Relaxed surfaces of Cu3Cd2Si (P4132)

Miller indices refer to the conventional cell with roughly a = 7.0 Å. A slab's termination, or an adsorbate's site, needn't be the most stable one. Unless it was free, the lattice is the bulk crystal's, which may come from another functional.

A (100) slab with H added as an adsorbate (16 Cd, 24 Cu, 1 H and 8 Si atoms), relaxed in r2SCAN with the first 24 atoms held:
49
Lattice="7.0396 0 0 0 7.0396 0 0 0 28.2665" pbc="T T F"
Cd 1.667 5.403 6.227
Cd 3.774 0.246 6.701
Si 2.535 2.745 6.738
Cu 4.18 4.533 6.735
Cu 1.023 0.956 6.939
Cu 6.143 6.046 6.859
Cd 6.716 3.392 7.004
Si 6.081 0.892 8.305
Cu 4.4 2.55 8.309
Cu 2.519 4.233 8.654
Cu 0.772 6.203 8.691
Cd 5.134 5.205 9.23
Cd 1.971 1.594 9.394
Cu 6.241 2.603 10.113
Cu 4.529 0.769 10.213
Si 0.8 4.387 10.222
Cu 2.647 6.054 10.363
Cd 3.634 3.406 11.049
Cd 0.1 0.124 11.205
Cu 6.152 4.485 11.922
Cu 0.992 2.723 11.952
Si 4.42 6.168 11.994
Cu 2.751 0.884 12.086
Cd 5.39 1.836 12.813
Cd 1.653 5.358 12.949
Cu 4.305 4.402 13.681
Si 2.63 2.652 13.769
Cu 6.058 6.25 13.787
Cu 0.882 0.976 13.853
Cd 6.955 3.635 14.573
Cd 3.404 6.933 14.712
Cu 4.389 2.564 15.438
Si 6.204 0.861 15.547
Cu 2.531 4.307 15.538
Cu 0.792 6.114 15.629
Cd 5.158 5.214 16.327
Cd 1.836 1.616 16.499
Cu 6.272 2.672 17.119
Cu 4.489 0.766 17.155
Si 0.938 4.419 17.44
Cu 2.654 6.072 17.444
Cd 3.515 3.549 18.247
Cd 0.286 6.865 18.649
Cu 0.948 2.526 18.931
Cu 6.023 4.452 18.859
Cu 2.853 0.941 19.09
Si 4.495 6.231 19.058
Cd 5.438 1.823 19.591
H 2.099 2.058 20.007

A (100) slab with H added as an adsorbate (16 Cd, 24 Cu, 1 H and 8 Si atoms), relaxed in r2SCAN with the first 24 atoms held:
49
Lattice="7.0396 0 0 0 7.0396 0 0 0 28.2665" pbc="T T F"
Cd 1.667 5.403 6.227
Cd 3.774 0.246 6.701
Si 2.535 2.745 6.738
Cu 4.18 4.533 6.735
Cu 1.023 0.956 6.939
Cu 6.143 6.046 6.859
Cd 6.716 3.392 7.004
Si 6.081 0.892 8.305
Cu 4.4 2.55 8.309
Cu 2.519 4.233 8.654
Cu 0.772 6.203 8.691
Cd 5.134 5.205 9.23
Cd 1.971 1.594 9.394
Cu 6.241 2.603 10.113
Cu 4.529 0.769 10.213
Si 0.8 4.387 10.222
Cu 2.647 6.054 10.363
Cd 3.634 3.406 11.049
Cd 0.1 0.124 11.205
Cu 6.152 4.485 11.922
Cu 0.992 2.723 11.952
Si 4.42 6.168 11.994
Cu 2.751 0.884 12.086
Cd 5.39 1.836 12.813
Cd 1.653 5.363 12.97
Cu 4.286 4.414 13.678
Cu 0.904 0.972 13.849
Si 2.63 2.656 13.759
Cu 6.05 6.247 13.803
Cd 6.943 3.642 14.577
Cd 3.395 6.958 14.757
Cu 4.376 2.542 15.41
Si 6.232 0.896 15.496
Cu 2.503 4.292 15.56
Cu 0.788 6.14 15.665
Cd 5.046 5.115 16.351
Cd 1.919 1.738 16.617
Cu 6.26 2.693 17.074
Cu 4.594 0.746 17.168
Si 0.977 4.413 17.465
Cu 2.67 6.101 17.473
Cd 0.208 7.003 18.413
Cu 6.013 4.559 18.796
Cu 2.871 1.056 19.046
Cu 0.832 2.608 19.046
Cd 3.276 3.798 18.994
Si 4.505 6.332 19.101
Cd 5.326 1.956 19.652
H 0.007 2.485 20.434

A (100) slab (16 Cd, 24 Cu and 8 Si atoms), relaxed in r2SCAN with the first 24 atoms held:
48
Lattice="7.0396 0 0 0 7.0396 0 0 0 28.2665" pbc="T T F"
Cd 1.667 5.403 6.227
Cd 3.774 0.246 6.701
Si 2.535 2.745 6.738
Cu 4.18 4.533 6.735
Cu 1.023 0.956 6.939
Cu 6.143 6.046 6.859
Cd 6.716 3.392 7.004
Si 6.081 0.892 8.305
Cu 4.4 2.55 8.309
Cu 2.519 4.233 8.654
Cu 0.772 6.203 8.691
Cd 5.134 5.205 9.23
Cd 1.971 1.594 9.394
Cu 6.241 2.603 10.113
Cu 4.529 0.769 10.213
Si 0.8 4.387 10.222
Cu 2.647 6.054 10.363
Cd 3.634 3.406 11.049
Cd 0.1 0.124 11.205
Cu 6.152 4.485 11.922
Cu 0.992 2.723 11.952
Si 4.42 6.168 11.994
Cu 2.751 0.884 12.086
Cd 5.39 1.836 12.813
Cd 1.648 5.356 12.956
Cu 4.288 4.404 13.681
Cu 0.887 0.97 13.845
Si 2.622 2.651 13.768
Cu 6.049 6.24 13.816
Cd 6.94 3.644 14.567
Cd 3.404 6.923 14.717
Cu 4.396 2.527 15.399
Si 6.246 0.865 15.547
Cu 2.513 4.287 15.551
Cu 0.801 6.123 15.656
Cd 5.067 5.107 16.372
Cd 1.912 1.684 16.531
Cu 4.526 0.706 17.109
Cu 6.267 2.678 17.078
Si 0.961 4.411 17.455
Cu 2.644 6.067 17.456
Cd 0.321 6.915 18.735
Cu 6.025 4.474 18.827
Cu 0.9 2.525 18.903
Cu 2.866 1.015 19.025
Si 4.507 6.258 19.025
Cd 3.267 3.766 19.067
Cd 5.375 1.879 19.542
